Relaxed structures from a DFT study of an adlayer of atomic O on W(110)

They can include metastable forms and reference structures, such as a clean host or a free molecule. Learned potentials proposed many of the starting structures, and made any amorphous part.

A slab (OW64), relaxed in rev-vdW-DF2 with the first 32 atoms held:
65
Lattice="10.9878 0 0 -3.6626 10.3594 0 0 0 22.5" pbc="T T F"
W 0 0 6
W 2.747 0 6
W 5.494 0 6
W 8.241 0 6
W -0.916 2.59 6
W 1.831 2.59 6
W 4.578 2.59 6
W 7.325 2.59 6
W -1.831 5.18 6
W 0.916 5.18 6
W 3.663 5.18 6
W 6.41 5.18 6
W -2.747 7.769 6
W 0 7.769 6
W 2.747 7.769 6
W 5.494 7.769 6
W 0.916 1.295 8.243
W 3.663 1.295 8.243
W 6.41 1.295 8.243
W 9.156 1.295 8.243
W 0 3.885 8.243
W 2.747 3.885 8.243
W 5.494 3.885 8.243
W 8.241 3.885 8.243
W -0.916 6.475 8.243
W 1.831 6.475 8.243
W 4.578 6.475 8.243
W 7.325 6.475 8.243
W -1.831 9.064 8.243
W 0.916 9.064 8.243
W 3.663 9.064 8.243
W 6.41 9.064 8.243
W 2.748 -0.001 10.494
W -0.913 2.588 10.486
W 1.836 2.589 10.49
W 4.586 2.582 10.481
W 7.321 2.587 10.494
W -1.83 5.184 10.494
W 0.918 5.181 10.487
W 3.667 5.176 10.495
W 6.412 5.178 10.5
W -2.737 7.765 10.481
W 0.002 7.767 10.491
W 2.744 7.772 10.48
W 5.499 7.767 10.495
W -3.66 10.355 10.49
W 1.834 10.358 10.491
W 4.578 10.356 10.486
W 8.326 3.825 12.645
W 2.744 3.878 12.641
W 6.415 9.07 12.641
W 0.93 1.285 12.654
W 3.68 1.296 12.655
W 6.412 1.311 12.659
W 9.165 1.28 12.66
W 0.016 3.882 12.66
W 5.518 3.884 12.711
W -0.93 6.467 12.659
W 1.836 6.471 12.653
W 4.52 6.515 12.671
W 7.334 6.452 12.711
W -1.826 9.048 12.655
W 0.919 9.062 12.656
W 3.668 9.062 12.653
O 5.871 5.56 13.877

A slab (OW64), relaxed in rev-vdW-DF2 with the first 32 atoms held:
65
Lattice="10.9878 0 0 -3.6626 10.3594 0 0 0 22.5" pbc="T T F"
W 0 0 6
W 2.747 0 6
W 5.494 0 6
W 8.241 0 6
W -0.916 2.59 6
W 1.831 2.59 6
W 4.578 2.59 6
W 7.325 2.59 6
W -1.831 5.18 6
W 0.916 5.18 6
W 3.663 5.18 6
W 6.41 5.18 6
W -2.747 7.769 6
W 0 7.769 6
W 2.747 7.769 6
W 5.494 7.769 6
W 0.916 1.295 8.243
W 3.663 1.295 8.243
W 6.41 1.295 8.243
W 9.156 1.295 8.243
W 0 3.885 8.243
W 2.747 3.885 8.243
W 5.494 3.885 8.243
W 8.241 3.885 8.243
W -0.916 6.475 8.243
W 1.831 6.475 8.243
W 4.578 6.475 8.243
W 7.325 6.475 8.243
W -1.831 9.064 8.243
W 0.916 9.064 8.243
W 3.663 9.064 8.243
W 6.41 9.064 8.243
W 5.492 0.003 10.485
W 8.241 0 10.492
W 10.987 -0.001 10.493
W 1.828 2.585 10.473
W 4.549 2.611 10.506
W 7.322 2.591 10.486
W 10.065 2.595 10.487
W -1.828 5.179 10.485
W 0.946 5.158 10.506
W 3.666 5.185 10.472
W 6.417 5.175 10.486
W -2.746 7.769 10.491
W 0.002 7.766 10.485
W 2.741 7.774 10.486
W 5.494 7.77 10.493
W -0.909 10.354 10.486
W 0.913 1.291 12.622
W 3.667 1.278 12.643
W -0.017 3.882 12.643
W 5.51 3.886 12.643
W 1.828 6.491 12.643
W 4.581 6.479 12.622
W 6.412 1.294 12.65
W 9.151 1.298 12.654
W 8.239 3.885 12.653
W -0.919 6.476 12.65
W 7.332 6.471 12.654
W -1.826 9.06 12.654
W 0.916 9.064 12.653
W 3.657 9.069 12.654
W 6.409 9.065 12.655
W 2.746 3.885 13.073
O 2.746 3.885 14.806

A slab (O3W64), relaxed in rev-vdW-DF2 with the first 32 atoms held:
67
Lattice="10.9878 0 0 -3.6626 10.3594 0 0 0 22.5" pbc="T T F"
W 0 0 6
W 2.747 0 6
W 5.494 0 6
W 8.241 0 6
W -0.916 2.59 6
W 1.831 2.59 6
W 4.578 2.59 6
W 7.325 2.59 6
W -1.831 5.18 6
W 0.916 5.18 6
W 3.663 5.18 6
W 6.41 5.18 6
W -2.747 7.769 6
W 0 7.769 6
W 2.747 7.769 6
W 5.494 7.769 6
W 0.916 1.295 8.243
W 3.663 1.295 8.243
W 6.41 1.295 8.243
W 9.156 1.295 8.243
W 0 3.885 8.243
W 2.747 3.885 8.243
W 5.494 3.885 8.243
W 8.241 3.885 8.243
W -0.916 6.475 8.243
W 1.831 6.475 8.243
W 4.578 6.475 8.243
W 7.325 6.475 8.243
W -1.831 9.064 8.243
W 0.916 9.064 8.243
W 3.663 9.064 8.243
W 6.41 9.064 8.243
W -0.913 2.595 10.503
W 1.839 2.592 10.496
W 4.59 2.586 10.513
W 7.332 2.592 10.517
W -1.822 5.176 10.483
W 0.917 5.177 10.472
W 3.661 5.178 10.49
W 6.415 5.18 10.477
W -2.744 7.761 10.49
W 0.009 7.764 10.494
W 2.752 7.765 10.492
W 5.499 7.762 10.491
W -0.899 10.348 10.473
W -3.656 10.352 10.486
W 1.839 10.354 10.492
W 4.591 10.352 10.485
W 1.013 1.214 12.615
W -0.913 6.459 12.638
W 4.582 6.482 12.646
W 7.33 6.459 12.64
W 6.533 1.239 12.696
W 9.273 1.242 12.709
W 3.706 1.296 12.721
W -0.025 3.858 12.717
W 2.668 3.913 12.666
W 5.44 3.926 12.729
W 8.179 3.905 12.73
W 1.834 6.454 12.653
W -1.789 9.044 12.655
W 0.951 9.077 12.651
W 3.695 9.061 12.661
W 6.435 9.055 12.662
O 4.005 2.947 13.88
O 6.759 2.885 13.885
O 9.553 2.888 13.893

A slab (O3W64), relaxed in rev-vdW-DF2 with the first 32 atoms held:
67
Lattice="10.9878 0 0 -3.6626 10.3594 0 0 0 22.5" pbc="T T F"
W 0 0 6
W 2.747 0 6
W 5.494 0 6
W 8.241 0 6
W -0.916 2.59 6
W 1.831 2.59 6
W 4.578 2.59 6
W 7.325 2.59 6
W -1.831 5.18 6
W 0.916 5.18 6
W 3.663 5.18 6
W 6.41 5.18 6
W -2.747 7.769 6
W 0 7.769 6
W 2.747 7.769 6
W 5.494 7.769 6
W 0.916 1.295 8.243
W 3.663 1.295 8.243
W 6.41 1.295 8.243
W 9.156 1.295 8.243
W 0 3.885 8.243
W 2.747 3.885 8.243
W 5.494 3.885 8.243
W 8.241 3.885 8.243
W -0.916 6.475 8.243
W 1.831 6.475 8.243
W 4.578 6.475 8.243
W 7.325 6.475 8.243
W -1.831 9.064 8.243
W 0.916 9.064 8.243
W 3.663 9.064 8.243
W 6.41 9.064 8.243
W -0.912 2.591 10.497
W 1.836 2.586 10.485
W 4.588 2.582 10.498
W 7.328 2.585 10.5
W -1.813 5.167 10.463
W 0.916 5.175 10.497
W 3.67 5.172 10.467
W 6.41 5.174 10.499
W -2.741 7.771 10.499
W 0.006 7.769 10.499
W 2.754 7.771 10.501
W 5.498 7.766 10.495
W -3.653 10.355 10.467
W -0.905 10.353 10.498
W 1.844 10.351 10.467
W 4.579 10.352 10.501
W 9.262 1.242 12.623
W 3.669 1.29 12.634
W 1.917 6.394 12.623
W 7.421 6.406 12.602
W 0.944 1.271 12.655
W 6.419 1.276 12.71
W 0 3.885 12.661
W 2.779 3.865 12.656
W 5.461 3.927 12.674
W 8.266 3.87 12.719
W -0.893 6.453 12.72
W 4.595 6.474 12.724
W 6.415 9.048 12.724
W -1.882 9.08 12.674
W 0.936 9.059 12.71
W 3.607 9.103 12.677
O 6.833 2.939 13.873
O -0.495 8.116 13.873
O 5.007 8.114 13.889

A slab (O3W64), relaxed in rev-vdW-DF2 with the first 32 atoms held:
67
Lattice="10.9878 0 0 -3.6626 10.3594 0 0 0 22.5" pbc="T T F"
W 0 0 6
W 2.747 0 6
W 5.494 0 6
W 8.241 0 6
W -0.916 2.59 6
W 1.831 2.59 6
W 4.578 2.59 6
W 7.325 2.59 6
W -1.831 5.18 6
W 0.916 5.18 6
W 3.663 5.18 6
W 6.41 5.18 6
W -2.747 7.769 6
W 0 7.769 6
W 2.747 7.769 6
W 5.494 7.769 6
W 0.916 1.295 8.243
W 3.663 1.295 8.243
W 6.41 1.295 8.243
W 9.156 1.295 8.243
W 0 3.885 8.243
W 2.747 3.885 8.243
W 5.494 3.885 8.243
W 8.241 3.885 8.243
W -0.916 6.475 8.243
W 1.831 6.475 8.243
W 4.578 6.475 8.243
W 7.325 6.475 8.243
W -1.831 9.064 8.243
W 0.916 9.064 8.243
W 3.663 9.064 8.243
W 6.41 9.064 8.243
W 2.74 0 10.493
W -0.908 2.58 10.476
W 1.824 2.591 10.509
W 4.576 2.595 10.48
W 7.326 2.592 10.49
W 0.919 5.174 10.511
W 3.667 5.172 10.498
W 6.412 5.178 10.502
W 9.15 5.183 10.495
W 0.002 7.765 10.492
W 2.758 7.764 10.477
W 5.504 7.765 10.501
W 8.232 7.779 10.47
W -3.659 10.355 10.482
W 1.834 10.356 10.486
W 4.583 10.358 10.489
W 3.745 1.247 12.639
W 6.431 1.274 12.644
W 9.163 1.298 12.633
W -0.973 6.536 12.649
W 4.485 6.504 12.646
W -1.84 9.084 12.648
W 0.923 9.063 12.639
W 0.932 1.319 12.719
W 2.837 3.808 12.704
W 8.286 3.83 12.655
W -0.048 3.923 12.73
W 5.499 3.883 12.716
W 1.824 6.454 12.717
W 7.324 6.474 12.716
W 3.668 9.052 12.654
W 6.427 9.053 12.656
O 1.356 2.983 13.889
O 6.937 4.814 13.878
O 0.369 5.61 13.88

A slab (O3W64), relaxed in rev-vdW-DF2 with the first 32 atoms held:
67
Lattice="10.9878 0 0 -3.6626 10.3594 0 0 0 22.5" pbc="T T F"
W 0 0 6
W 2.747 0 6
W 5.494 0 6
W 8.241 0 6
W -0.916 2.59 6
W 1.831 2.59 6
W 4.578 2.59 6
W 7.325 2.59 6
W -1.831 5.18 6
W 0.916 5.18 6
W 3.663 5.18 6
W 6.41 5.18 6
W -2.747 7.769 6
W 0 7.769 6
W 2.747 7.769 6
W 5.494 7.769 6
W 0.916 1.295 8.243
W 3.663 1.295 8.243
W 6.41 1.295 8.243
W 9.156 1.295 8.243
W 0 3.885 8.243
W 2.747 3.885 8.243
W 5.494 3.885 8.243
W 8.241 3.885 8.243
W -0.916 6.475 8.243
W 1.831 6.475 8.243
W 4.578 6.475 8.243
W 7.325 6.475 8.243
W -1.831 9.064 8.243
W 0.916 9.064 8.243
W 3.663 9.064 8.243
W 6.41 9.064 8.243
W 1.83 2.593 10.494
W 4.589 2.583 10.489
W 7.325 2.586 10.5
W 10.065 2.596 10.488
W -1.821 5.168 10.479
W 0.921 5.178 10.503
W 3.663 5.176 10.483
W 6.408 5.17 10.494
W -2.746 7.773 10.491
W 0.011 7.773 10.495
W 2.749 7.772 10.492
W 5.494 7.764 10.497
W -3.651 10.357 10.476
W -0.907 10.358 10.49
W 1.835 10.356 10.478
W 4.579 10.355 10.505
W 0.933 1.273 12.641
W 3.655 1.288 12.638
W 9.247 1.253 12.618
W 7.402 6.424 12.62
W -0.97 6.512 12.642
W 6.42 1.292 12.716
W 2.815 3.845 12.667
W -0.004 3.89 12.708
W 5.454 3.934 12.673
W 8.258 3.863 12.727
W 1.808 6.468 12.699
W 4.602 6.48 12.699
W 0.934 9.048 12.66
W 6.406 9.049 12.72
W -1.843 9.059 12.659
W 3.599 9.103 12.671
O 6.82 2.956 13.886
O 1.455 4.797 13.875
O 4.979 8.129 13.882

A slab (O6W64), relaxed in rev-vdW-DF2 with the first 32 atoms held:
70
Lattice="10.9878 0 0 -3.6626 10.3594 0 0 0 22.5" pbc="T T F"
W 0 0 6
W 2.747 0 6
W 5.494 0 6
W 8.241 0 6
W -0.916 2.59 6
W 1.831 2.59 6
W 4.578 2.59 6
W 7.325 2.59 6
W -1.831 5.18 6
W 0.916 5.18 6
W 3.663 5.18 6
W 6.41 5.18 6
W -2.747 7.769 6
W 0 7.769 6
W 2.747 7.769 6
W 5.494 7.769 6
W 0.916 1.295 8.243
W 3.663 1.295 8.243
W 6.41 1.295 8.243
W 9.156 1.295 8.243
W 0 3.885 8.243
W 2.747 3.885 8.243
W 5.494 3.885 8.243
W 8.241 3.885 8.243
W -0.916 6.475 8.243
W 1.831 6.475 8.243
W 4.578 6.475 8.243
W 7.325 6.475 8.243
W -1.831 9.064 8.243
W 0.916 9.064 8.243
W 3.663 9.064 8.243
W 6.41 9.064 8.243
W -0.905 2.588 10.514
W 1.842 2.587 10.513
W 4.589 2.588 10.514
W 7.335 2.587 10.513
W -1.823 5.169 10.463
W 0.913 5.175 10.486
W 3.671 5.169 10.463
W 6.407 5.174 10.486
W -2.736 7.765 10.501
W 0.011 7.76 10.497
W 2.758 7.765 10.501
W 5.505 7.76 10.497
W -3.637 10.346 10.466
W -0.891 10.344 10.494
W 1.857 10.346 10.466
W 4.603 10.344 10.494
W 1.909 6.394 12.613
W 7.403 6.394 12.613
W 1.031 1.228 12.692
W 3.823 1.238 12.684
W 6.525 1.228 12.692
W 9.317 1.238 12.684
W -0.057 3.902 12.733
W 2.692 3.897 12.732
W 5.437 3.902 12.733
W 8.186 3.897 12.732
W -0.909 6.454 12.712
W 4.584 6.454 12.712
W -1.842 9.073 12.672
W 0.966 9.061 12.719
W 3.652 9.072 12.672
W 6.46 9.06 12.719
O 1.3 2.866 13.881
O 4.035 2.874 13.89
O 6.794 2.865 13.881
O 9.529 2.874 13.889
O -0.412 8.082 13.868
O 5.082 8.082 13.868

A slab (O6W64), relaxed in rev-vdW-DF2 with the first 32 atoms held:
70
Lattice="10.9878 0 0 -3.6626 10.3594 0 0 0 22.5" pbc="T T F"
W 0 0 6
W 2.747 0 6
W 5.494 0 6
W 8.241 0 6
W -0.916 2.59 6
W 1.831 2.59 6
W 4.578 2.59 6
W 7.325 2.59 6
W -1.831 5.18 6
W 0.916 5.18 6
W 3.663 5.18 6
W 6.41 5.18 6
W -2.747 7.769 6
W 0 7.769 6
W 2.747 7.769 6
W 5.494 7.769 6
W 0.916 1.295 8.243
W 3.663 1.295 8.243
W 6.41 1.295 8.243
W 9.156 1.295 8.243
W 0 3.885 8.243
W 2.747 3.885 8.243
W 5.494 3.885 8.243
W 8.241 3.885 8.243
W -0.916 6.475 8.243
W 1.831 6.475 8.243
W 4.578 6.475 8.243
W 7.325 6.475 8.243
W -1.831 9.064 8.243
W 0.916 9.064 8.243
W 3.663 9.064 8.243
W 6.41 9.064 8.243
W 0 0 10.491
W 5.494 0 10.505
W 8.237 0.007 10.516
W 1.829 2.587 10.488
W 4.584 2.572 10.459
W 7.324 2.59 10.523
W 10.053 2.603 10.465
W -1.831 5.18 10.485
W 0.902 5.187 10.499
W 3.663 5.18 10.491
W 6.424 5.172 10.499
W -2.728 7.756 10.465
W 0.001 7.77 10.523
W 2.741 7.787 10.459
W 5.496 7.772 10.488
W -0.911 10.353 10.516
W 0.863 1.343 12.632
W 2.795 3.83 12.634
W 4.53 6.529 12.634
W 6.462 9.016 12.632
W 3.658 1.307 12.717
W 9.215 1.263 12.734
W 6.319 1.387 12.706
W 8.34 3.832 12.73
W -0.006 3.906 12.694
W 5.41 3.909 12.702
W 1.915 6.45 12.702
W -1.016 6.527 12.73
W 7.33 6.453 12.694
W 1.006 8.972 12.706
W -1.89 9.097 12.734
W 3.667 9.053 12.717
O 2.217 0.41 13.868
O 7.816 2.216 13.899
O 1.428 4.842 13.858
O 5.897 5.518 13.858
O -0.491 8.143 13.9
O 5.108 9.949 13.868

A slab (O6W64), relaxed in rev-vdW-DF2 with the first 32 atoms held:
70
Lattice="10.9878 0 0 -3.6626 10.3594 0 0 0 22.5" pbc="T T F"
W 0 0 6
W 2.747 0 6
W 5.494 0 6
W 8.241 0 6
W -0.916 2.59 6
W 1.831 2.59 6
W 4.578 2.59 6
W 7.325 2.59 6
W -1.831 5.18 6
W 0.916 5.18 6
W 3.663 5.18 6
W 6.41 5.18 6
W -2.747 7.769 6
W 0 7.769 6
W 2.747 7.769 6
W 5.494 7.769 6
W 0.916 1.295 8.243
W 3.663 1.295 8.243
W 6.41 1.295 8.243
W 9.156 1.295 8.243
W 0 3.885 8.243
W 2.747 3.885 8.243
W 5.494 3.885 8.243
W 8.241 3.885 8.243
W -0.916 6.475 8.243
W 1.831 6.475 8.243
W 4.578 6.475 8.243
W 7.325 6.475 8.243
W -1.831 9.064 8.243
W 0.916 9.064 8.243
W 3.663 9.064 8.243
W 6.41 9.064 8.243
W -0.905 2.591 10.514
W 1.842 2.591 10.517
W 4.587 2.587 10.512
W 7.335 2.585 10.51
W -1.824 5.176 10.472
W 0.928 5.17 10.472
W 3.667 5.173 10.482
W 6.411 5.171 10.476
W -2.742 7.771 10.491
W 0.016 7.756 10.49
W 2.763 7.755 10.513
W 5.501 7.769 10.506
W -3.639 10.348 10.473
W 1.848 10.345 10.486
W 4.605 10.346 10.476
W -0.901 10.35 10.474
W 7.407 6.401 12.626
W -0.904 6.454 12.629
W 1.043 1.22 12.694
W 3.78 1.241 12.696
W 6.541 1.248 12.683
W 9.288 1.222 12.677
W -0.046 3.902 12.726
W 2.698 3.909 12.733
W 5.437 3.892 12.738
W 8.184 3.89 12.735
W 4.667 6.408 12.686
W 1.847 6.458 12.708
W -1.795 9.046 12.651
W 0.907 9.078 12.662
W 3.677 9.086 12.726
W 6.451 9.051 12.726
O 1.292 2.876 13.877
O 4.042 2.877 13.896
O 6.797 2.866 13.895
O 9.54 2.862 13.868
O 2.239 8.117 13.87
O 5.063 8.051 13.877

A slab (O6W64), relaxed in rev-vdW-DF2 with the first 32 atoms held:
70
Lattice="10.9878 0 0 -3.6626 10.3594 0 0 0 22.5" pbc="T T F"
W 0 0 6
W 2.747 0 6
W 5.494 0 6
W 8.241 0 6
W -0.916 2.59 6
W 1.831 2.59 6
W 4.578 2.59 6
W 7.325 2.59 6
W -1.831 5.18 6
W 0.916 5.18 6
W 3.663 5.18 6
W 6.41 5.18 6
W -2.747 7.769 6
W 0 7.769 6
W 2.747 7.769 6
W 5.494 7.769 6
W 0.916 1.295 8.243
W 3.663 1.295 8.243
W 6.41 1.295 8.243
W 9.156 1.295 8.243
W 0 3.885 8.243
W 2.747 3.885 8.243
W 5.494 3.885 8.243
W 8.241 3.885 8.243
W -0.916 6.475 8.243
W 1.831 6.475 8.243
W 4.578 6.475 8.243
W 7.325 6.475 8.243
W -1.831 9.064 8.243
W 0.916 9.064 8.243
W 3.663 9.064 8.243
W 6.41 9.064 8.243
W -0.907 2.596 10.455
W 1.835 2.588 10.492
W 4.6 2.571 10.466
W 7.335 2.576 10.518
W -1.825 5.17 10.495
W 0.91 5.181 10.503
W 3.671 5.183 10.489
W 6.428 5.169 10.512
W -2.73 7.755 10.467
W -0.003 7.758 10.52
W 2.749 7.769 10.462
W 5.506 7.763 10.495
W -0.903 10.347 10.507
W 1.843 10.342 10.489
W -3.659 10.358 10.494
W 4.577 10.355 10.508
W 0.889 1.365 12.65
W 2.839 3.822 12.603
W 4.534 6.486 12.65
W 6.478 8.995 12.643
W 9.276 1.248 12.722
W 3.682 1.267 12.71
W 6.342 1.314 12.713
W 8.35 3.769 12.682
W 0 3.892 12.727
W 5.465 3.892 12.733
W 1.907 6.422 12.7
W -0.959 6.498 12.738
W 7.334 6.467 12.71
W 1.039 8.986 12.691
W 3.692 9.045 12.716
W -1.867 9.081 12.723
O 2.24 0.401 13.861
O 6.867 2.928 13.88
O 0.509 5.514 13.889
O 5.912 5.558 13.868
O -0.455 8.178 13.877
O 5.099 10.022 13.882

A slab (O9W64), relaxed in rev-vdW-DF2 with the first 32 atoms held:
73
Lattice="10.9878 0 0 -3.6626 10.3594 0 0 0 22.5" pbc="T T F"
W 0 0 6
W 2.747 0 6
W 5.494 0 6
W 8.241 0 6
W -0.916 2.59 6
W 1.831 2.59 6
W 4.578 2.59 6
W 7.325 2.59 6
W -1.831 5.18 6
W 0.916 5.18 6
W 3.663 5.18 6
W 6.41 5.18 6
W -2.747 7.769 6
W 0 7.769 6
W 2.747 7.769 6
W 5.494 7.769 6
W 0.916 1.295 8.243
W 3.663 1.295 8.243
W 6.41 1.295 8.243
W 9.156 1.295 8.243
W 0 3.885 8.243
W 2.747 3.885 8.243
W 5.494 3.885 8.243
W 8.241 3.885 8.243
W -0.916 6.475 8.243
W 1.831 6.475 8.243
W 4.578 6.475 8.243
W 7.325 6.475 8.243
W -1.831 9.064 8.243
W 0.916 9.064 8.243
W 3.663 9.064 8.243
W 6.41 9.064 8.243
W -0.901 2.579 10.514
W 1.843 2.578 10.497
W 4.587 2.58 10.508
W 7.344 2.581 10.508
W -1.811 5.169 10.477
W 0.929 5.159 10.473
W 3.68 5.168 10.498
W 6.431 5.166 10.471
W -2.736 7.762 10.516
W 0.01 7.765 10.507
W 2.766 7.76 10.524
W 5.515 7.758 10.512
W -3.642 10.343 10.469
W -0.899 10.349 10.47
W 1.849 10.345 10.47
W 4.603 10.342 10.475
W 1.052 1.24 12.669
W 6.544 1.206 12.681
W 9.291 1.22 12.689
W 3.79 1.254 12.681
W 5.545 3.835 12.702
W -0.004 3.888 12.732
W 8.248 3.885 12.733
W 4.722 6.341 12.738
W -0.779 6.426 12.691
W 1.873 6.429 12.696
W 7.412 6.397 12.692
W 3.637 9.049 12.728
W 6.377 9.049 12.728
W -1.861 9.075 12.728
W 0.889 9.075 12.719
W 2.757 3.887 12.759
O 6.875 2.833 13.883
O 1.326 2.882 13.895
O 4.141 2.878 13.888
O 9.592 2.852 13.881
O 3.196 5.559 13.935
O 7.745 8.021 13.873
O -0.524 8.07 13.89
O 2.221 8.093 13.886
O 4.992 8.078 13.897

A slab (O9W64), relaxed in rev-vdW-DF2 with the first 32 atoms held:
73
Lattice="10.9878 0 0 -3.6626 10.3594 0 0 0 22.5" pbc="T T F"
W 0 0 6
W 2.747 0 6
W 5.494 0 6
W 8.241 0 6
W -0.916 2.59 6
W 1.831 2.59 6
W 4.578 2.59 6
W 7.325 2.59 6
W -1.831 5.18 6
W 0.916 5.18 6
W 3.663 5.18 6
W 6.41 5.18 6
W -2.747 7.769 6
W 0 7.769 6
W 2.747 7.769 6
W 5.494 7.769 6
W 0.916 1.295 8.243
W 3.663 1.295 8.243
W 6.41 1.295 8.243
W 9.156 1.295 8.243
W 0 3.885 8.243
W 2.747 3.885 8.243
W 5.494 3.885 8.243
W 8.241 3.885 8.243
W -0.916 6.475 8.243
W 1.831 6.475 8.243
W 4.578 6.475 8.243
W 7.325 6.475 8.243
W -1.831 9.064 8.243
W 0.916 9.064 8.243
W 3.663 9.064 8.243
W 6.41 9.064 8.243
W 1.836 2.579 10.475
W 4.584 2.57 10.499
W 7.331 2.566 10.502
W 10.062 2.592 10.527
W -1.821 5.173 10.512
W 0.929 5.173 10.471
W 3.681 5.163 10.51
W 6.442 5.173 10.461
W -2.736 7.771 10.526
W 0.005 7.768 10.513
W 2.755 7.768 10.529
W 5.503 7.771 10.503
W -0.905 10.348 10.456
W -3.657 10.357 10.47
W 1.82 10.353 10.468
W 4.571 10.357 10.472
W 1.001 1.234 12.623
W 6.506 1.226 12.714
W 9.226 1.241 12.715
W 3.687 1.301 12.689
W 0.13 3.832 12.706
W 2.754 3.921 12.729
W 5.564 3.903 12.661
W -0.763 6.386 12.736
W 1.854 6.441 12.702
W 4.732 6.403 12.732
W 7.358 6.434 12.705
W 6.321 9.05 12.697
W -1.909 9.082 12.723
W 0.836 9.094 12.717
W 3.571 9.088 12.724
W 8.205 3.905 12.797
O -0.331 2.224 13.865
O 7.856 2.215 13.92
O 4.273 2.921 13.852
O 3.211 5.542 13.911
O 8.71 5.499 13.934
O -0.572 8.11 13.896
O 2.176 8.094 13.881
O 4.908 8.1 13.9
O 7.669 8.095 13.88

A slab (O9W64), relaxed in rev-vdW-DF2 with the first 32 atoms held:
73
Lattice="10.9878 0 0 -3.6626 10.3594 0 0 0 22.5" pbc="T T F"
W 0 0 6
W 2.747 0 6
W 5.494 0 6
W 8.241 0 6
W -0.916 2.59 6
W 1.831 2.59 6
W 4.578 2.59 6
W 7.325 2.59 6
W -1.831 5.18 6
W 0.916 5.18 6
W 3.663 5.18 6
W 6.41 5.18 6
W -2.747 7.769 6
W 0 7.769 6
W 2.747 7.769 6
W 5.494 7.769 6
W 0.916 1.295 8.243
W 3.663 1.295 8.243
W 6.41 1.295 8.243
W 9.156 1.295 8.243
W 0 3.885 8.243
W 2.747 3.885 8.243
W 5.494 3.885 8.243
W 8.241 3.885 8.243
W -0.916 6.475 8.243
W 1.831 6.475 8.243
W 4.578 6.475 8.243
W 7.325 6.475 8.243
W -1.831 9.064 8.243
W 0.916 9.064 8.243
W 3.663 9.064 8.243
W 6.41 9.064 8.243
W -0.892 2.58 10.479
W 1.845 2.574 10.465
W 4.584 2.577 10.506
W 7.354 2.58 10.468
W -1.818 5.163 10.514
W 0.93 5.174 10.493
W 3.674 5.177 10.512
W 6.429 5.159 10.476
W -2.737 7.756 10.505
W 0.024 7.764 10.474
W 2.764 7.762 10.501
W 5.509 7.751 10.47
W -0.906 10.349 10.481
W 1.845 10.346 10.524
W 4.6 10.35 10.51
W -3.645 10.355 10.516
W 0.93 1.272 12.717
W 3.637 1.296 12.725
W 6.472 1.263 12.688
W 9.154 1.304 12.726
W 0.157 3.816 12.676
W 5.621 3.761 12.687
W 2.798 3.864 12.692
W 8.291 3.866 12.714
W 4.668 6.393 12.69
W -0.846 6.451 12.69
W 7.326 6.46 12.723
W 3.804 8.928 12.734
W -1.725 8.961 12.692
W 6.449 9.006 12.695
W 0.914 9.085 12.736
W 1.854 6.502 12.76
O 7.756 0.3 13.896
O 10.533 0.308 13.873
O 5.023 0.385 13.882
O 4.16 2.966 13.887
O 0.412 5.466 13.904
O 3.267 5.51 13.879
O 8.714 5.492 13.872
O 7.823 8.127 13.9
O 2.264 8.15 13.936

A slab (O9W64), relaxed in rev-vdW-DF2 with the first 32 atoms held:
73
Lattice="10.9878 0 0 -3.6626 10.3594 0 0 0 22.5" pbc="T T F"
W 0 0 6
W 2.747 0 6
W 5.494 0 6
W 8.241 0 6
W -0.916 2.59 6
W 1.831 2.59 6
W 4.578 2.59 6
W 7.325 2.59 6
W -1.831 5.18 6
W 0.916 5.18 6
W 3.663 5.18 6
W 6.41 5.18 6
W -2.747 7.769 6
W 0 7.769 6
W 2.747 7.769 6
W 5.494 7.769 6
W 0.916 1.295 8.243
W 3.663 1.295 8.243
W 6.41 1.295 8.243
W 9.156 1.295 8.243
W 0 3.885 8.243
W 2.747 3.885 8.243
W 5.494 3.885 8.243
W 8.241 3.885 8.243
W -0.916 6.475 8.243
W 1.831 6.475 8.243
W 4.578 6.475 8.243
W 7.325 6.475 8.243
W -1.831 9.064 8.243
W 0.916 9.064 8.243
W 3.663 9.064 8.243
W 6.41 9.064 8.243
W -0.911 2.587 10.506
W 1.849 2.574 10.475
W 4.591 2.573 10.515
W 7.344 2.575 10.497
W -1.809 5.168 10.502
W 0.935 5.163 10.469
W 3.683 5.164 10.51
W 6.433 5.164 10.477
W -2.73 7.761 10.528
W 0.014 7.766 10.51
W 2.762 7.762 10.525
W 5.509 7.759 10.511
W -3.655 10.348 10.471
W -0.897 10.347 10.462
W 1.84 10.349 10.475
W 4.593 10.345 10.468
W 1.029 1.215 12.608
W 6.551 1.22 12.667
W 9.27 1.232 12.693
W 3.711 1.298 12.715
W 0.112 3.819 12.693
W 2.77 3.903 12.728
W 5.585 3.856 12.703
W -0.755 6.358 12.733
W 1.874 6.434 12.7
W 4.727 6.38 12.748
W 7.378 6.414 12.708
W 6.354 9.043 12.721
W -1.88 9.068 12.725
W 0.862 9.078 12.716
W 3.616 9.064 12.727
W 8.288 3.882 12.773
O 6.869 2.849 13.905
O 9.759 2.831 13.882
O 4.154 2.921 13.878
O 3.207 5.537 13.926
O 8.719 5.527 13.94
O -0.545 8.092 13.888
O 2.201 8.094 13.881
O 4.953 8.099 13.92
O 7.708 8.074 13.881
